Relaxed surfaces of Ac2O2Te (I4/mmm)

Miller indices refer to the conventional cell with roughly a = 4.3 Å, c = 13.3 Å. A slab's termination, or an adsorbate's site, needn't be the most stable one. Unless it was free, the lattice is the bulk crystal's, which may come from another functional.

A (001) slab (8 Ac, 8 O and 4 Te atoms), relaxed in r2SCAN+rVV10:
20
Lattice="5.9965 0 0 0 5.9965 0 0 0 29.3328" pbc="T T F"
Te 0 0 8.247
Ac 2.998 0 10.025
Ac 0 2.998 10.025
O 1.537 1.537 11.285
O 4.459 1.537 11.285
O 1.537 4.459 11.285
O 4.459 4.459 11.285
Ac 0 0 12.467
Ac 2.998 2.998 12.619
Te 2.998 0 14.666
Te 0 2.998 14.666
Ac 0 0 16.714
Ac 2.998 2.998 16.866
O 1.461 1.461 18.048
O 4.536 1.461 18.048
O 1.461 4.536 18.048
O 4.536 4.536 18.048
Ac 2.998 0 19.308
Ac 0 2.998 19.308
Te 2.998 2.998 21.085

A (001) slab (4 Ac, 4 O and 2 Te atoms), relaxed in r2SCAN+rVV10 with the first 4 atoms held:
10
Lattice="4.2402 0 0 0 4.2402 0 0 0 27.2133" pbc="T T F"
Te 0 0 12.547
Ac 2.12 2.12 14.666
O 2.12 0 15.93
O 0 2.12 15.93
Ac 0 0 8.022
O 2.12 0 9.189
O 0 2.12 9.189
Ac 2.12 2.12 10.56
Ac 0 0 17.285
Te 2.12 2.12 19.266

A (103) slab (10 Ac, 10 O and 5 Te atoms), relaxed in r2SCAN+rVV10:
25
Lattice="4.2402 0 0 -2.1201 9.2864 0 0 0 29.7029" pbc="T T F"
O 2.121 2.404 7.997
Ac 2.12 0.046 8.669
Ac 0.001 3.332 8.724
Te 2.121 6.431 8.711
O 0 0.994 9.453
O 0.001 8.883 11.021
Ac 0 6.472 11.647
Te 2.12 3.473 11.719
Ac 0 0.491 11.9
O 2.12 7.414 12.55
O 0 5.939 14.082
Ac 0 3.578 14.763
Te 2.12 0.574 14.851
Ac 2.12 6.857 14.939
O 2.12 4.496 15.621
O 0 3.021 17.153
Ac 0 0.657 17.803
Te 0 6.962 17.984
Ac 2.12 3.962 18.056
O 2.12 1.551 18.682
O 0 0.155 20.25
Ac 2.12 1.102 21.034
Te -0.001 4.004 20.992
Ac 2.119 7.103 20.979
O -0.001 8.031 21.706

A (105) slab (24 Ac, 24 O and 12 Te atoms), relaxed in r2SCAN+rVV10:
60
Lattice="8.4803 0 0 -2.1201 12.5759 0 0 0 29.4884" pbc="T T F"
Te 0.002 0.412 7.975
O 2.101 5.458 8.617
O 6.383 5.457 8.62
Ac 2.03 3.067 8.685
Ac 6.452 3.067 8.686
Ac 4.242 6.133 9.549
O 4.241 3.599 9.558
Ac 0.002 6.227 9.584
O 0.001 3.759 9.736
Te 2.128 9.059 10.232
Te 6.348 8.97 10.31
O 2.132 1.841 10.749
O 6.349 1.839 10.75
Ac -0.069 11.844 10.773
Ac 4.308 11.842 10.775
O 4.239 0.008 11.757
Ac 4.241 2.465 11.839
O 0 0.018 11.904
Ac 0 2.461 11.874
Te 2.135 5.424 12.427
Te 6.345 5.388 12.45
O -0.014 10.847 13.014
O 4.253 10.844 13.016
Ac -0.003 8.368 13.101
Ac 4.242 8.355 13.103
Ac 2.121 11.496 14.027
Ac 6.359 11.483 14.111
O 2.12 9.064 14.179
O 6.359 9.052 14.197
Te 2.129 1.864 14.738
Te 6.351 1.843 14.75
O 0.001 7.231 15.291
O 4.24 7.219 15.31
Ac 0.002 4.8 15.378
Ac 4.24 4.787 15.461
Ac 2.118 7.928 16.385
Ac 6.363 7.915 16.388
O 2.107 5.439 16.472
O 6.374 5.436 16.474
Te 0.015 10.895 17.039
Te 4.225 10.859 17.061
Ac 0 1.246 17.614
Ac 4.239 1.242 17.649
O 0 3.689 17.585
O 4.241 3.7 17.731
O 2.132 1.868 18.739
O 6.348 1.866 18.739
Ac 2.052 4.441 18.713
Ac 6.429 4.439 18.716
Te 0.013 7.314 19.178
Te 4.232 7.224 19.256
O 6.359 12.524 19.752
O 4.239 0.108 19.931
Ac 6.358 10.056 19.905
Ac 2.118 10.15 19.939
Ac 2.028 0.641 20.803
Ac 6.45 0.64 20.804
O -0.022 10.826 20.869
O 4.259 10.825 20.872
Te -0.002 3.295 21.514

A (102) slab (12 Ac, 12 O and 6 Te atoms), relaxed in r2SCAN+rVV10:
30
Lattice="4.2402 0 0 0 15.9704 0 0 0 26.1245" pbc="T T F"
Ac 0 7.124 8.02
O 2.12 8.113 8.432
Te 2.12 4.459 8.594
O 2.12 0.515 8.683
Ac 0 1.561 9.237
Ac 2.12 14.32 9.803
O 0 7.406 10.316
Te 0 11.497 10.344
O 0 15.401 10.391
Ac 2.12 8.558 10.848
Ac 0 5.212 11.547
O 2.12 6.372 12.134
Te 2.12 2.327 12.178
O 2.12 14.35 12.186
Ac 0 15.433 12.898
Ac 2.12 12.109 13.227
Te 0 9.245 13.947
O 0 13.192 13.939
O 0 5.2 13.99
Ac 2.12 6.36 14.577
Ac 0 3.014 15.276
O 2.12 12.142 15.733
Te 2.12 0.075 15.78
O 2.12 4.166 15.809
Ac 0 13.223 16.321
Ac 2.12 10.011 16.888
O 0 11.057 17.441
Te 0 7.113 17.53
O 0 3.459 17.693
Ac 2.12 4.449 18.104
